Relaxed crystal structures

TaBO4 (I41/amd), relaxed in PBEsol:
{"group": "I4_1/amd", "origin": 2, "cell": {"a": 6.219, "c": 5.481}, "sites": [["Ta", "4a", 0, 0.75, 0.125], ["B", "4b", 0, 0.25, 0.375], ["O", "16h", 0, 0.0714, 0.1993]]}
